Relaxed point defects in InAsTeCd (Pmn21)

Each is one defect in a periodic cell, named by the atoms that it adds and removes. Nearby atoms may have rearranged, and its site needn't be the most stable one. Unless it was free, the lattice is the bulk crystal's, which may come from another functional.

One Te vacancy (As16Cd16In16Te15, charge -2), relaxed in r2SCAN+rVV10:
63
Lattice="-8.8288 0 6.2503 8.8288 0 6.2503 0 18.0534 0" pbc="T T T"
In -0.011 3.074 0.042
In 0.027 16.948 0.109
Cd -0.227 8.216 0.618
Cd 0.234 12.385 0.654
Te -0.046 5.454 1.551
As 0.005 1.029 1.712
As 0.043 14.841 1.665
Cd 1.431 10.578 2.403
Cd -1.518 9.804 2.486
In -2.156 14.878 3.146
In 2.24 14.917 3.149
In -2.203 1.054 3.238
In 2.209 1.084 3.244
Cd -2.249 5.375 3.321
Cd 2.147 5.456 3.345
Te 2.092 8.108 4.357
Te -2.103 12.338 4.454
Te -2.274 7.897 4.602
Te 2.265 12.493 4.629
Te -6.626 12.599 4.745
As -6.639 3.212 4.795
As -2.229 3.193 4.8
As 2.206 3.242 4.787
As 6.61 3.2 4.806
As -6.597 16.977 4.819
As -2.2 16.953 4.825
As 2.239 16.987 4.83
As 6.649 16.978 4.824
Te -6.874 7.914 4.902
Te 6.846 12.548 4.884
Cd 4.271 7.987 6.119
Cd 0.01 7.901 6.213
In -4.434 3.089 6.277
In 0 3.104 6.261
In 4.394 3.143 6.294
Cd -4.458 7.964 6.324
Cd -4.254 12.635 6.306
Cd 0.005 12.701 6.317
In 0.01 16.955 6.348
Cd 4.446 12.639 6.417
In -4.39 16.923 6.375
In 4.443 16.96 6.361
Te -4.431 5.494 7.817
Te 0.011 5.516 7.796
Te 4.329 5.585 7.799
Te 0.008 10.249 7.791
Te 4.562 10.191 7.85
As 4.423 1.065 7.95
Te -4.574 10.297 7.871
As -4.352 14.767 7.917
As 0.01 14.812 7.899
As 4.446 14.823 7.914
As -4.419 1.033 7.953
As 0.002 1.054 7.95
In -2.162 14.881 9.437
In 2.227 14.925 9.369
In -2.213 1.069 9.484
In 2.218 1.076 9.482
Cd -2.263 10.237 9.487
Cd 2.267 10.182 9.496
Cd -2.208 5.37 9.572
Cd 2.162 5.463 9.673
Te -2.147 7.836 10.953

One As vacancy (As15Cd16In16Te16, charge +3), relaxed in r2SCAN+rVV10:
63
Lattice="-8.8288 0 6.2503 8.8288 0 6.2503 0 18.0534 0" pbc="T T T"
In -0.004 3.12 0.007
Cd 0.001 7.768 0.082
Te -0.002 5.421 1.598
Te 0 10.12 1.63
As -0.003 1.054 1.732
In -2.247 1.146 3.187
In 2.243 1.146 3.185
Cd -2.316 10.126 3.185
Cd 2.317 10.126 3.179
Cd -2.217 5.315 3.31
Cd 2.212 5.314 3.312
In -2.808 14.992 3.492
In 2.808 14.987 3.493
Te -2.195 7.784 4.646
Te 2.2 7.785 4.644
Te -2.153 12.572 4.642
Te 2.164 12.564 4.648
Te -6.499 12.639 4.654
Te 6.507 12.641 4.662
As -6.64 3.201 4.798
As -2.197 3.19 4.806
As 2.191 3.188 4.806
As 6.633 3.201 4.797
As -6.563 17.031 4.792
As 6.559 17.033 4.788
As -2.21 17.098 4.841
As 2.21 17.097 4.84
In -4.422 3.133 6.21
In 4.415 3.131 6.211
In -0.004 3.087 6.259
Cd -4.419 7.758 6.291
Cd 0.002 7.845 6.333
Cd 4.422 7.758 6.29
In 0 16.989 6.361
In -4.411 17.095 6.399
In 4.41 17.094 6.399
Cd -4.335 12.642 6.483
Cd 4.343 12.645 6.49
Cd 0.003 12.688 6.475
Te -4.371 10.176 7.716
Te 4.379 10.176 7.716
Te -4.412 5.434 7.839
Te 0 5.449 7.798
Te 4.409 5.434 7.837
Te 0 10.241 7.789
As -4.299 14.878 7.836
As 4.296 14.88 7.842
As -4.41 1.138 7.946
As -0.002 1.052 7.939
As 4.406 1.137 7.947
As -0.002 14.862 7.873
In -2.208 1.146 9.433
In 2.203 1.144 9.434
In -2.128 15.013 9.358
In 2.122 15.014 9.36
Cd -2.184 5.33 9.544
Cd 2.18 5.329 9.545
Cd -2.22 10.178 9.461
Cd 2.222 10.173 9.454
Te -2.19 7.8 10.89
Te 2.194 7.8 10.89
Cd 0.006 12.02 12.197
In -0.002 17.422 12.268

One As vacancy (As15Cd16In16Te16, charge -3), relaxed in r2SCAN+rVV10:
63
Lattice="-8.8288 0 6.2503 8.8288 0 6.2503 0 18.0534 0" pbc="T T T"
Cd 0 7.879 0.121
In -0.004 16.701 0.564
Cd -0.006 13.237 1.016
Te 0.004 10.311 1.471
Te 0.001 5.462 1.558
As 0.001 1.108 1.699
In -1.919 14.922 2.478
In 1.907 14.927 2.48
In -2.206 0.994 3.187
In 2.207 0.991 3.186
Cd -2.163 10.264 3.23
Cd 2.168 10.266 3.232
Cd -2.201 5.291 3.337
Cd 2.201 5.292 3.341
Te -2.22 12.701 4.593
Te 2.224 12.702 4.593
As -2.15 16.802 4.59
As 2.148 16.803 4.597
Te -2.208 7.813 4.652
Te 2.211 7.814 4.654
As -6.622 3.143 4.754
As -2.228 3.126 4.788
As 2.227 3.124 4.787
As 6.619 3.142 4.759
Te -6.809 12.708 4.917
Te 6.818 12.707 4.904
As -6.71 16.993 4.916
As 6.715 16.994 4.909
In -0.001 3.003 6.237
In -4.339 16.857 6.184
In -0.002 16.912 6.194
In 4.34 16.864 6.178
In -4.432 3.003 6.26
In 4.427 3.003 6.264
Cd 0.002 12.783 6.331
Cd -4.421 7.899 6.374
Cd 0 7.88 6.377
Cd 4.421 7.904 6.378
Cd -4.376 12.794 6.371
Cd 4.385 12.795 6.365
Te -4.43 5.439 7.798
Te -0.003 5.43 7.81
Te 4.43 5.44 7.799
Te -4.384 10.296 7.815
Te 0.001 10.306 7.784
Te 4.385 10.301 7.819
As -4.396 0.942 7.888
As 4.395 0.943 7.892
As -0.001 0.963 7.9
As -4.338 14.878 7.931
As 0.002 14.876 7.905
As 4.333 14.881 7.925
In -2.21 0.971 9.45
In -2.172 14.999 9.42
In 2.171 14.997 9.427
In 2.207 0.968 9.451
Cd -2.229 5.324 9.584
Cd 2.223 5.326 9.58
Cd -2.181 10.391 9.561
Cd 2.178 10.396 9.564
Te -2.208 7.859 10.88
Te 2.208 7.86 10.878
In -0.001 3.052 12.478

One As vacancy (As15Cd16In16Te16, charge -1), relaxed in r2SCAN+rVV10:
63
Lattice="-8.8288 0 6.2503 8.8288 0 6.2503 0 18.0534 0" pbc="T T T"
Cd 0.012 7.701 0.075
In -0.058 16.516 0.746
Te -0.002 5.331 1.582
Te 0.028 10.073 1.615
As -0.014 0.971 1.773
In -2.068 15.298 2.643
In 2.01 15.252 2.608
Cd -2.261 10.36 3.243
In -2.221 1.105 3.266
In 2.196 1.089 3.267
Cd 2.312 10.356 3.254
Cd -2.209 5.348 3.359
Cd 2.205 5.341 3.358
Te -2.122 12.873 4.445
Te 2.187 12.86 4.466
Te -2.189 7.889 4.621
Te 2.216 7.882 4.622
Te -6.469 12.647 4.673
Te 6.519 12.66 4.709
As 2.169 16.956 4.747
As -6.616 3.128 4.828
As 6.589 3.127 4.833
As 2.21 3.205 4.847
As -2.208 16.982 4.767
As -2.231 3.215 4.852
As -6.79 16.961 5.026
As 6.752 16.964 5.001
In 8.817 2.917 6.248
In 4.368 16.928 6.243
In -4.422 3.005 6.329
In 4.391 2.995 6.335
In -0.009 3.053 6.291
Cd -4.393 7.839 6.333
Cd 4.427 7.814 6.322
Cd 0.03 12.809 6.284
In -4.409 16.927 6.269
In -0.011 16.998 6.297
Cd 0.012 7.89 6.354
Cd 4.228 12.83 6.437
Cd -4.183 12.853 6.397
Te -4.385 10.301 7.683
Te 0.012 10.342 7.732
Te 4.429 10.273 7.687
Te -4.423 5.446 7.834
Te 4.418 5.436 7.838
Te -0.004 5.47 7.832
As -0.002 14.878 7.892
As 4.385 0.949 7.991
As -4.412 0.963 7.992
As -0.009 1.027 7.982
As -4.315 14.914 7.954
As 4.289 14.929 7.951
Cd 2.246 10.229 9.414
Cd -2.217 10.254 9.432
In -2.141 15.103 9.396
In 2.124 15.111 9.413
In -2.201 0.976 9.535
In 2.177 0.965 9.544
Cd -2.217 5.266 9.592
Cd 2.203 5.271 9.592
Te -2.191 7.82 10.861
Te 2.222 7.816 10.87
Cd 0.035 12.064 12.235

One As vacancy (As15Cd16In16Te16, charge -2, atomic moments summing to 0.5 μB), relaxed in r2SCAN+rVV10:
63
Lattice="-8.8288 0 6.2503 8.8288 0 6.2503 0 18.0534 0" pbc="T T T"
Cd -0.003 7.977 0.176
In 0.041 16.76 0.199
Cd -0.046 13.737 0.967
Te -0.004 10.522 1.388
Te 0.002 5.439 1.52
As 0.01 0.967 1.679
In -2.085 14.784 2.721
In 2.052 14.883 2.67
In -2.208 0.967 3.182
In 2.221 0.977 3.19
Cd -2.13 10.227 3.152
Cd 2.115 10.24 3.165
Cd -2.196 5.281 3.299
Cd 2.2 5.291 3.297
Te -2.194 7.805 4.611
Te 2.191 7.811 4.614
Te 2.212 12.643 4.619
As -2.152 16.797 4.622
As 2.172 16.818 4.641
Te -2.245 12.587 4.67
As -6.616 3.146 4.77
As -2.211 3.113 4.758
As 2.219 3.125 4.759
As 6.622 3.147 4.77
As -6.601 16.991 4.826
As 6.644 16.985 4.848
Te -6.856 12.733 4.947
Te 6.83 12.719 4.923
In -4.407 3.011 6.249
In 0.003 3.017 6.229
In 4.414 3.022 6.249
In -4.314 16.86 6.228
In 0.004 16.904 6.215
In 4.342 16.869 6.235
Cd -4.38 7.901 6.365
Cd -0.003 7.87 6.358
Cd 4.372 7.912 6.371
Cd -4.438 12.745 6.395
Cd 0.001 12.741 6.377
Cd 4.401 12.755 6.359
Te -4.396 5.435 7.796
Te 0.002 5.43 7.809
Te 4.401 5.442 7.799
Te -4.369 10.278 7.847
Te 0.004 10.273 7.813
Te 4.353 10.298 7.842
As -4.391 0.952 7.888
As 0.002 0.971 7.893
As 4.405 0.962 7.887
As 4.298 14.843 7.915
As -4.301 14.85 7.92
As -0.001 14.864 7.903
In -2.204 1.009 9.436
In 2.213 1.016 9.427
In 2.161 14.944 9.408
In -2.162 14.95 9.412
Cd -2.206 5.342 9.603
Cd 2.207 5.34 9.601
Cd -2.17 10.374 9.598
Cd 2.164 10.385 9.614
Te -2.21 7.86 10.933
Te 2.205 7.86 10.93
In 0.003 2.992 12.482

One As vacancy (As15Cd16In16Te16, charge -4, atomic moments summing to 0.5 μB), relaxed in r2SCAN+rVV10:
63
Lattice="-8.8288 0 6.2503 8.8288 0 6.2503 0 18.0534 0" pbc="T T T"
In -0.002 2.962 0.033
Cd -0.002 7.94 0.185
In -0.003 16.483 0.378
Cd -0.011 13.402 0.796
Te 0.002 10.431 1.434
Te 0.003 5.449 1.526
As 0.001 0.91 1.652
In -1.743 14.92 2.654
In 1.729 14.927 2.651
In -2.173 0.962 3.201
In 2.174 0.963 3.201
Cd -2.139 10.279 3.221
Cd 2.141 10.278 3.221
Cd -2.189 5.281 3.314
Cd 2.193 5.283 3.316
Te -2.206 7.811 4.627
Te 2.21 7.811 4.629
Te -2.24 12.657 4.673
Te 2.245 12.66 4.667
As -2.173 16.834 4.699
As 2.174 16.835 4.7
As -6.64 3.141 4.762
As -2.214 3.124 4.777
As 2.214 3.124 4.778
As 6.637 3.142 4.763
Te -6.783 12.693 4.827
Te 6.787 12.694 4.819
As -6.672 16.998 4.851
As 6.675 16.996 4.852
In -4.437 3 6.234
In -0.001 3.011 6.245
In 4.434 3.002 6.237
In -4.379 16.874 6.236
In 4.376 16.88 6.235
In 0.001 16.953 6.245
Cd -4.424 7.894 6.352
Cd 0 7.878 6.356
Cd 4.424 7.896 6.358
Cd -4.434 12.845 6.401
Cd 0.004 12.786 6.372
Cd 4.437 12.844 6.398
Te -4.414 5.438 7.789
Te 0.001 5.44 7.806
Te 4.417 5.44 7.794
Te -4.42 10.291 7.788
Te -0.001 10.277 7.792
Te 4.42 10.294 7.793
As -4.434 0.979 7.901
As -0.002 1.006 7.935
As 4.435 0.981 7.905
As 0.002 14.893 7.922
As -4.485 14.898 7.986
As 4.48 14.899 7.983
In -2.242 0.984 9.439
In 2.24 0.984 9.437
In -2.239 15.007 9.353
In 2.238 15.004 9.36
Cd -2.22 10.365 9.526
Cd 2.216 10.367 9.526
Cd -2.218 5.321 9.591
Cd 2.215 5.322 9.594
Te -2.187 7.853 10.885
Te 2.187 7.854 10.884

One Cd vacancy (As16Cd15In16Te16, charge -2), relaxed in r2SCAN+rVV10:
63
Lattice="-8.8288 0 6.2503 8.8288 0 6.2503 0 18.0534 0" pbc="T T T"
In -0.003 3.176 0.072
In 0.001 16.985 0.086
Cd 0.005 12.61 0.308
Te 0.004 10.02 1.293
Te -0.002 5.643 1.394
As -0.001 1.062 1.686
As 0.002 14.862 1.658
Cd -2.076 10.183 3.08
Cd 2.085 10.178 3.079
In -2.201 14.969 3.133
In 2.205 14.969 3.133
In -2.205 1.094 3.214
In 2.203 1.094 3.213
Cd -2.09 5.326 3.208
Cd 2.081 5.324 3.211
Te -2.224 7.809 4.617
Te 2.23 7.807 4.619
Te -2.201 12.57 4.666
Te 2.212 12.568 4.664
As -6.638 3.235 4.794
As -2.206 3.214 4.78
As 2.2 3.213 4.782
As 6.631 3.234 4.796
As -6.617 17.012 4.815
As -2.208 17.01 4.821
As 2.21 17.01 4.82
As 6.617 17.012 4.814
In -4.423 3.13 6.25
Cd -4.528 7.849 6.196
Cd 4.533 7.847 6.197
In -0.004 3.1 6.254
In 4.416 3.128 6.253
Cd 0.001 7.841 6.306
Cd -4.427 12.682 6.431
Cd 0.005 12.706 6.435
Cd 4.433 12.681 6.43
In -4.414 16.987 6.352
In 0.001 16.986 6.35
In 4.415 16.986 6.353
Te -4.405 5.488 7.832
Te -0.004 5.451 7.839
Te 4.398 5.487 7.834
Te -4.388 10.207 7.784
Te 0.003 10.234 7.787
Te 4.398 10.206 7.784
As -4.411 1.074 7.939
As 4.409 1.072 7.941
As -4.411 14.856 7.912
As 0.002 14.865 7.923
As 4.415 14.854 7.912
As -0.002 1.064 7.953
In -2.211 14.948 9.4
In 2.214 14.949 9.4
In -2.213 1.118 9.483
In 2.209 1.117 9.484
Cd -2.216 10.019 9.525
Cd 2.223 10.018 9.521
Cd -2.232 5.489 9.646
Cd 2.217 5.491 9.643
Te -2.174 12.558 10.935
Te 2.185 12.559 10.934
Te -1.889 7.807 11.135
Te 1.894 7.81 11.136

One Cd vacancy (As16Cd15In16Te16, charge -1, atomic moments summing to 0.6 μB), relaxed in r2SCAN+rVV10:
63
Lattice="-8.8288 0 6.2503 8.8288 0 6.2503 0 18.0534 0" pbc="T T T"
In -0.008 3.157 0.064
In 0.001 16.982 0.068
Cd 0.002 12.621 0.297
Te 0.018 10.019 1.273
Te 0.012 5.635 1.375
As 0 1.051 1.68
As 0.004 14.868 1.652
Cd -2.079 10.175 3.076
Cd 2.085 10.184 3.087
In -2.203 14.973 3.118
In 2.208 14.968 3.124
In -2.205 1.088 3.2
In 2.205 1.093 3.202
Cd -2.089 5.332 3.203
Cd 2.086 5.326 3.213
Te -2.238 7.808 4.619
Te 2.231 7.808 4.621
Te -2.187 12.568 4.646
Te -6.634 12.587 4.699
Te 2.201 12.569 4.661
As -6.634 3.208 4.804
As -2.196 3.212 4.765
As 2.196 3.211 4.774
As 6.625 3.222 4.8
As -6.616 17.016 4.808
As -2.208 17.01 4.81
As 2.21 17.01 4.809
As 6.616 17.016 4.808
In -4.406 3.124 6.242
In -0.002 3.094 6.249
In 4.404 3.122 6.249
Cd 4.515 7.844 6.228
Cd -4.501 7.85 6.269
Cd 0 7.842 6.317
In -4.412 16.985 6.337
In 0.001 16.985 6.334
In 4.413 16.985 6.338
Cd -4.398 12.683 6.424
Cd 0.002 12.714 6.438
Cd 4.414 12.68 6.43
Te -0.011 5.451 7.838
Te -4.379 10.217 7.808
Te -0.009 10.234 7.794
Te 4.384 10.198 7.806
As -4.411 1.07 7.929
As -0.005 1.06 7.944
As 4.409 1.068 7.933
Te -4.395 5.475 7.851
Te 4.388 5.488 7.854
As -4.409 14.857 7.904
As -0.001 14.871 7.919
As 4.412 14.857 7.904
In -2.213 14.959 9.39
In 2.213 14.965 9.384
In -2.216 1.112 9.47
In 2.209 1.107 9.463
Cd 2.181 10.077 9.547
Cd -2.202 10.039 9.56
Cd 2.179 5.446 9.657
Cd -2.211 5.479 9.668
Te -2.184 12.573 10.946
Te 1.905 7.815 11.148
Te -1.863 7.808 11.166

One In vacancy (As16Cd16In15Te16, charge -3), relaxed in r2SCAN+rVV10:
63
Lattice="-8.8288 0 6.2503 8.8288 0 6.2503 0 18.0534 0" pbc="T T T"
Cd -0.001 7.672 0.211
Cd -0.002 12.778 0.21
In -0.002 17.178 0.153
Te -0.004 5.186 1.38
As -0.007 1.373 1.508
Te 0 10.226 1.475
As -0.001 14.953 1.647
In -2.088 1.106 3.112
In 2.076 1.106 3.112
In -2.2 15.044 3.13
In 2.198 15.042 3.13
Cd -2.086 5.254 3.202
Cd 2.073 5.252 3.205
Cd -2.197 10.175 3.207
Cd 2.194 10.175 3.208
Te -2.212 7.761 4.619
Te 2.208 7.761 4.62
Te -2.209 12.613 4.674
Te 2.21 12.612 4.674
As -2.222 3.169 4.787
As 2.214 3.168 4.788
As -6.632 17.069 4.823
As -2.211 17.059 4.815
As 2.206 17.058 4.814
As 6.63 17.068 4.822
As -6.907 3.116 5.018
As 6.9 3.112 5.025
In -4.527 3.06 6.109
In 4.517 3.059 6.112
In -0.005 3.066 6.233
Cd -4.44 7.757 6.326
Cd -0.002 7.771 6.332
Cd 4.436 7.762 6.325
In -0.002 17.043 6.33
In -4.424 17.067 6.34
In 4.42 17.066 6.336
Cd -4.422 12.756 6.458
Cd -0.001 12.758 6.454
Cd 4.42 12.758 6.459
Te -4.409 10.221 7.747
Te 4.406 10.223 7.749
Te -4.402 5.396 7.836
Te 4.392 5.4 7.832
Te 0 10.228 7.752
As -4.434 1.114 7.949
As 4.424 1.11 7.948
Te -0.012 5.424 7.859
As -4.412 14.917 7.916
As -0.001 14.912 7.921
As 4.41 14.919 7.917
As -0.005 1.068 7.968
In -2.21 15.057 9.398
In 2.208 15.058 9.399
In -2.243 1.226 9.495
In 2.234 1.225 9.494
Cd -2.21 10.154 9.488
Cd 2.205 10.152 9.492
Cd -2.248 5.093 9.65
Cd 2.227 5.092 9.635
Te -2.174 7.743 10.886
Te 2.172 7.739 10.886
Te -2.205 12.611 10.925
Te 2.205 12.611 10.925

One In vacancy (As16Cd16In15Te16, charge -2, atomic moments summing to 0.5 μB), relaxed in r2SCAN+rVV10:
63
Lattice="-8.8288 0 6.2503 8.8288 0 6.2503 0 18.0534 0" pbc="T T T"
In -0.002 17.119 0.097
Cd -0.009 7.691 0.242
Cd -0.001 12.782 0.197
Te 0.001 5.169 1.347
As 0.002 1.298 1.496
Te -0.002 10.243 1.482
As -0.001 14.952 1.648
In -2.159 1.165 3.09
In 2.143 1.157 3.095
In -2.21 15.042 3.116
In 2.206 15.043 3.118
Cd -2.08 5.294 3.174
Cd 2.069 5.293 3.18
Cd -2.199 10.185 3.208
Cd 2.193 10.18 3.209
Te -2.204 7.766 4.621
Te 2.201 7.765 4.626
Te -2.21 12.625 4.665
Te 2.209 12.623 4.663
As -2.198 3.21 4.771
As 2.196 3.208 4.772
As -6.617 17.033 4.816
As 6.615 17.039 4.814
As -2.192 17.091 4.769
As 2.191 17.088 4.776
As -6.849 3.094 5.034
As 6.874 3.086 5.062
In -4.475 3.072 6.137
In 4.479 3.076 6.117
In 0 3.062 6.242
Cd -4.414 7.754 6.344
Cd -0.004 7.773 6.349
Cd 4.412 7.755 6.348
In -0.002 17.041 6.319
In -4.401 17.057 6.319
In 4.402 17.055 6.321
Cd -0.001 12.744 6.445
Cd -4.413 12.744 6.454
Cd 4.41 12.744 6.452
Te -4.408 10.217 7.752
Te -0.005 10.224 7.761
Te 4.402 10.219 7.755
As -4.39 1.106 7.937
As 4.38 1.114 7.931
Te -4.367 5.388 7.867
Te -0.018 5.407 7.878
Te 4.355 5.383 7.871
As -4.406 14.917 7.898
As -0.003 14.908 7.904
As 4.403 14.915 7.899
As -0.009 1.063 7.971
In -2.21 15.029 9.383
In 2.205 15.026 9.38
In -2.225 1.192 9.522
In 2.207 1.173 9.515
Cd -2.214 10.153 9.495
Cd 2.202 10.155 9.492
Cd -2.214 5.122 9.711
Cd 2.178 5.153 9.692
Te -2.181 7.747 10.921
Te 2.173 7.756 10.928
Te -2.208 12.608 10.927
Te 2.208 12.609 10.927

One interstitial Te atom (As16Cd16In16Te17, charge -2), loosely relaxed in r2SCAN+rVV10:
65
Lattice="-8.8288 0 6.2503 8.8288 0 6.2503 0 18.0534 0" pbc="T T T"
In 0.035 3.047 0.042
Cd 0.052 12.669 0.157
Cd 0.268 7.697 0.364
Te 0.198 10.227 1.568
As 0.068 14.861 1.585
As 0.043 0.987 1.687
Te 0.086 5.296 1.782
In -2.142 15.04 3.001
Cd -2.126 10.083 3.075
In 2.242 14.904 3.088
In 2.215 1.028 3.244
In -2.164 1.063 3.18
Cd 2.475 10.088 3.221
Cd -2.26 5.314 3.385
Cd 2.363 5.317 3.488
Te -2.073 12.624 4.43
Te -6.52 7.815 4.705
Te -2.303 7.824 4.702
Te 2.212 12.542 4.714
Te 6.625 12.533 4.705
As -6.604 3.121 4.807
As -2.205 3.118 4.798
As 2.207 16.928 4.803
As 6.635 16.923 4.807
As -6.603 16.998 4.764
As -2.212 17 4.77
As 2.219 3.099 4.873
As 6.626 3.076 4.885
Te 1.879 7.676 5.022
Te 6.91 7.661 4.968
Cd -4.38 13.382 5.78
Cd 4.405 7.769 6.212
Cd -4.409 8.943 6.19
In -4.398 2.933 6.274
In -0.015 3.045 6.283
In 4.418 2.977 6.32
In -8.786 16.963 6.277
In -0.023 16.96 6.282
In 4.419 16.953 6.304
In -4.411 17.079 6.311
Cd -0.049 12.661 6.416
Cd 4.426 12.711 6.451
Cd -0.309 7.704 6.666
Te -4.406 11.37 7.558
Te 4.408 10.185 7.732
Te -4.417 5.192 7.785
Te 4.42 5.384 7.83
As -0.059 14.856 7.84
As -4.409 15.006 7.844
As -0.023 0.989 7.936
Te -0.215 10.239 7.853
As 4.418 14.875 7.895
As -4.405 0.997 8.005
As 4.421 0.964 7.983
Te -0.088 5.28 8.039
Te -4.47 8.126 8.82
Cd 2.118 10.085 9.343
In -2.236 14.901 9.343
In 2.151 15.024 9.258
In 2.18 1.067 9.435
In -2.196 1.015 9.493
Cd -2.528 10.064 9.463
Cd 2.263 5.31 9.63
Cd -2.377 5.268 9.728
Te 2.113 12.624 10.709

One interstitial Te atom (As16Cd16In16Te17, charge -1, atomic moments summing to 0.6 μB), loosely relaxed in r2SCAN+rVV10:
65
Lattice="-8.8288 0 6.2503 8.8288 0 6.2503 0 18.0534 0" pbc="T T T"
In 0.033 3.038 0.076
In 0.029 16.968 0.052
Cd 0.015 12.739 0.166
Cd 0.227 7.738 0.3
Te 0.207 10.256 1.505
As 0.055 14.882 1.634
As 0.028 0.988 1.72
Te 0.062 5.344 1.743
Cd -2.084 10.16 3.039
In -2.164 15.044 3.04
In 2.241 14.877 3.122
In -2.181 1.069 3.213
Cd 2.404 9.958 3.222
In 2.205 0.995 3.259
Cd -2.261 5.314 3.373
Cd 2.283 5.22 3.491
Te -2.092 12.63 4.493
Te -2.25 7.862 4.615
Te 2.204 12.49 4.694
Te 6.628 12.495 4.699
As -6.622 3.146 4.822
As -2.207 3.146 4.823
As 2.213 16.91 4.825
As 6.625 16.912 4.826
As -6.603 17.003 4.802
As -2.221 17.006 4.805
As 2.187 3.051 4.907
As 6.641 3.054 4.904
Te 1.995 7.66 4.937
Te 6.828 7.671 4.935
Cd -4.407 9.08 5.913
Cd -4.409 13.307 5.854
In -4.414 2.936 6.262
In -0.035 3.039 6.329
In 4.415 2.977 6.311
Cd 4.411 7.792 6.32
In -0.02 16.966 6.301
In 4.419 16.957 6.33
Cd -0.014 12.732 6.415
Cd 4.412 12.727 6.425
In -4.413 17.06 6.351
Cd -0.24 7.739 6.547
Te -4.406 11.275 7.728
Te 4.413 5.377 7.835
Te 4.413 10.222 7.752
Te -0.191 10.252 7.761
Te -4.417 5.155 7.912
As -0.049 14.877 7.881
As 4.418 14.868 7.908
As -4.41 14.965 7.874
As -4.412 1.01 8.02
As -0.024 0.986 7.969
As 4.417 0.98 7.998
Te -0.07 5.349 7.993
Te -4.401 8.086 8.462
Cd 2.09 10.146 9.309
In 2.17 15.038 9.289
In -2.232 14.88 9.373
In -2.201 0.997 9.508
In 2.185 1.068 9.463
Cd -2.39 9.975 9.473
Cd 2.253 5.313 9.621
Cd -2.292 5.229 9.744
Te 2.101 12.626 10.75
Te 2.257 7.849 10.886

One interstitial As atom (As17Cd16In16Te16, charge +1), relaxed in r2SCAN+rVV10:
65
Lattice="-8.8288 0 6.2503 8.8288 0 6.2503 0 18.0534 0" pbc="T T T"
Cd -0.018 7.867 0.023
In 0.078 3.106 0.158
Cd -0.063 12.708 0.159
In 0.123 16.876 0.273
Te -0.021 10.23 1.485
Te 0.064 5.518 1.588
As 0.089 1.017 1.755
As 0.057 14.752 1.759
In 2.294 14.844 3.122
In -2.213 14.929 3.098
In -2.204 1.01 3.18
In 2.345 1.061 3.235
Cd -2.21 5.392 3.216
Cd -2.21 10.182 3.186
Cd 2.194 10.208 3.155
Cd 2.295 5.363 3.288
As -2.206 3.208 4.618
Te -2.204 7.809 4.631
Te 2.207 7.825 4.615
As -6.707 3.197 4.749
As 2.302 3.21 4.744
Te -6.641 12.539 4.736
Te 2.216 12.54 4.732
Te -2.201 12.568 4.664
As 2.346 16.926 4.732
As -2.211 16.954 4.761
As 6.622 3.314 5.061
As 6.612 16.618 5.287
In -4.408 3.183 6.035
In 0.003 3.196 6.024
In 0.106 16.915 6.13
In -4.517 16.929 6.153
Cd -4.416 7.888 6.303
Cd 0.004 7.886 6.308
Cd 4.428 7.87 6.27
In 4.34 3.121 6.412
Cd -4.379 12.725 6.417
Cd -0.035 12.729 6.433
Cd 4.466 12.708 6.401
In 4.285 16.866 6.539
As -4.439 1.104 7.642
As 0.061 1.102 7.608
Te -4.389 5.445 7.73
Te -0.023 5.442 7.736
Te 4.432 10.232 7.736
Te 4.342 5.527 7.848
Te -4.398 10.254 7.767
Te -0.016 10.252 7.77
As -4.399 14.899 7.85
As -0.018 14.909 7.857
As 4.337 1.022 7.997
As 4.343 14.739 8.018
As -2.179 0.127 8.073
In -2.212 15.097 9.327
Cd 2.219 10.208 9.409
In 2.114 14.85 9.387
In 2.079 1.062 9.47
Cd -2.21 5.197 9.477
Cd -2.209 10.165 9.486
Cd 2.114 5.357 9.555
In -2.221 0.909 10.49
Te -2.207 7.707 10.826
Te 2.205 7.825 10.869
Te -2.208 12.632 10.857
As 2.079 16.941 10.986

One interstitial As atom (As17Cd16In16Te16, charge -1), loosely relaxed in r2SCAN+rVV10:
65
Lattice="-8.8288 0 6.2503 8.8288 0 6.2503 0 18.0534 0" pbc="T T T"
In -0.001 3.061 0.024
In -0.039 16.991 0.199
Cd -0.179 12.836 0.361
Te 0.205 10.221 1.415
Te 0.002 5.484 1.49
As -0.011 1.091 1.768
As -0.113 14.948 1.866
Cd -2.153 9.465 2.599
Cd 2.341 10.317 3.247
In 2.19 1.092 3.286
In -2.217 1.174 3.27
Cd 2.165 5.24 3.253
In 2.097 15.067 3.308
Cd -2.106 5.332 3.359
In -2.268 15.109 3.412
Te -3.241 11.765 3.539
Te 2.118 7.777 4.468
As 6.62 3.191 4.834
Te -2.094 7.733 4.756
Te 6.555 12.643 4.753
Te 2.256 12.658 4.811
As -6.604 3.217 4.855
As -2.192 3.241 4.869
As 2.205 3.198 4.853
Te -6.778 12.763 4.896
As 6.601 17.034 4.919
As -6.657 17.063 4.931
As 2.142 17.093 4.969
As -2.251 17.226 4.961
As -2.257 13.347 5.336
Cd 4.396 7.424 5.972
Cd -8.657 7.861 6.184
In 4.421 3.046 6.293
In -4.402 3.121 6.315
In 0.01 3.074 6.314
Cd -4.378 7.921 6.368
Cd 0.147 8.006 6.436
In 4.383 16.993 6.427
In -4.454 17.058 6.448
Cd -0.031 12.647 6.459
In -0.061 17.03 6.47
Cd -4.525 12.994 6.597
Cd 4.489 12.714 6.694
Te 4.315 9.895 7.253
Te -4.318 10.363 7.741
Te 0.08 5.494 7.8
Te 4.484 5.39 7.863
Te -4.386 5.504 7.858
As -4.434 1.128 8.036
As 4.409 1.07 8.017
Te 0.259 10.307 7.99
As -0.01 14.871 7.978
As -0.005 1.1 8.058
As 4.407 14.951 8.054
As -4.519 15.061 8.154
Cd -2.116 10.281 9.444
In -2.206 15.03 9.449
In -2.225 1.076 9.538
In 2.213 1.1 9.545
Cd -2.123 5.28 9.531
In 2.167 15.053 9.469
Cd 2.247 5.326 9.587
Cd 2.753 10.455 9.579
Te -2.085 7.793 10.795
Te 2.385 7.881 10.772
